Relaxed surfaces of MgMnO3 (R-3)

Miller indices refer to the conventional cell with roughly a = 4.9 Å, c = 13.7 Å. A slab's termination, or an adsorbate's site, needn't be the most stable one. Unless it was free, the lattice is the bulk crystal's, which may come from another functional.

A (0001) slab with H added as an adsorbate (1 H, 4 Mg, 4 Mn and 12 O atoms, net moment 11 μB), relaxed in r2SCAN with the first 11 atoms held:
21
Lattice="4.9312 0 0 -2.4656 4.2705 0 0 0 22.7518" pbc="T T F"
Mg 0 0 6.543
O 1.883 0.029 6.741
O 3.964 1.617 6.741
O 1.549 2.625 6.741
Mn 0 2.847 7.724
Mn 2.466 1.424 7.862
O 0.823 1.543 8.862
O -1.541 2.787 8.862
O 0.718 4.212 8.862
Mg 0 0 9.847
Mg 0 2.847 10.405
O -0.74 1.385 11.512
O 1.644 2.943 11.519
O -0.858 4.263 11.484
Mn 2.403 1.496 12.474
Mn 0.097 0.053 12.621
Mg 0.007 2.846 13.035
O 0.966 1.3 13.65
O 3.1 2.847 13.572
O 3.353 0.2 13.652
H 3.418 0.601 14.525

A (0001) slab (4 Mg, 4 Mn and 12 O atoms, net moment 12 μB), relaxed in r2SCAN with the first 11 atoms held:
20
Lattice="4.9312 0 0 -2.4656 4.2705 0 0 0 22.7518" pbc="T T F"
Mg 0 0 6.543
O 1.883 0.029 6.741
O 3.964 1.617 6.741
O 1.549 2.625 6.741
Mn 0 2.847 7.724
Mn 2.466 1.424 7.862
O 0.823 1.543 8.862
O -1.541 2.787 8.862
O 0.718 4.212 8.862
Mg 0 0 9.847
Mg 0 2.847 10.405
O 1.541 0.062 11.391
O 4.107 1.304 11.391
O 1.749 2.906 11.391
Mn 2.466 1.424 12.393
Mn 0 0 12.528
O 3.382 0.222 13.514
O 0.966 1.231 13.514
O 3.048 2.818 13.514
Mg 0 2.847 13.723

A (0001) slab (4 Mg, 4 Mn and 12 O atoms, net moment 12 μB), relaxed in HSE06+D4 with the first 11 atoms held:
20
Lattice="4.9312 0 0 -2.4656 4.2705 0 0 0 22.7518" pbc="T T F"
Mg 0 0 6.543
O 1.883 0.029 6.741
O 3.964 1.617 6.741
O 1.549 2.625 6.741
Mn 0 2.847 7.724
Mn 2.466 1.424 7.862
O 0.823 1.543 8.862
O -1.541 2.787 8.862
O 0.718 4.212 8.862
Mg 0 0 9.847
Mg 0 2.847 10.405
O 1.538 0.062 11.38
O 4.108 1.301 11.38
O 1.75 2.907 11.38
Mn 2.466 1.424 12.365
Mn 0 0 12.504
O 3.38 0.22 13.471
O 0.966 1.234 13.471
O 3.051 2.817 13.471
Mg 0 2.847 13.663

A (0001) slab with H added as an adsorbate (1 H, 4 Mg, 4 Mn and 12 O atoms, net moment 11 μB), relaxed in HSE06+D4 with the first 11 atoms held:
21
Lattice="4.9312 0 0 -2.4656 4.2705 0 0 0 22.7518" pbc="T T F"
Mg 0 0 6.543
O 1.883 0.029 6.741
O 3.964 1.617 6.741
O 1.549 2.625 6.741
Mn 0 2.847 7.724
Mn 2.466 1.424 7.862
O 0.823 1.543 8.862
O -1.541 2.787 8.862
O 0.718 4.212 8.862
Mg 0 0 9.847
Mg 0 2.847 10.405
O 1.636 0.009 11.466
O -0.765 1.37 11.469
O 1.657 2.895 11.472
Mn 2.434 1.495 12.432
Mn 0.062 0.027 12.581
Mg 0.01 2.862 13.014
O 1.003 1.324 13.543
O 3.105 2.806 13.521
O 3.346 0.211 13.626
H 3.391 0.617 14.493
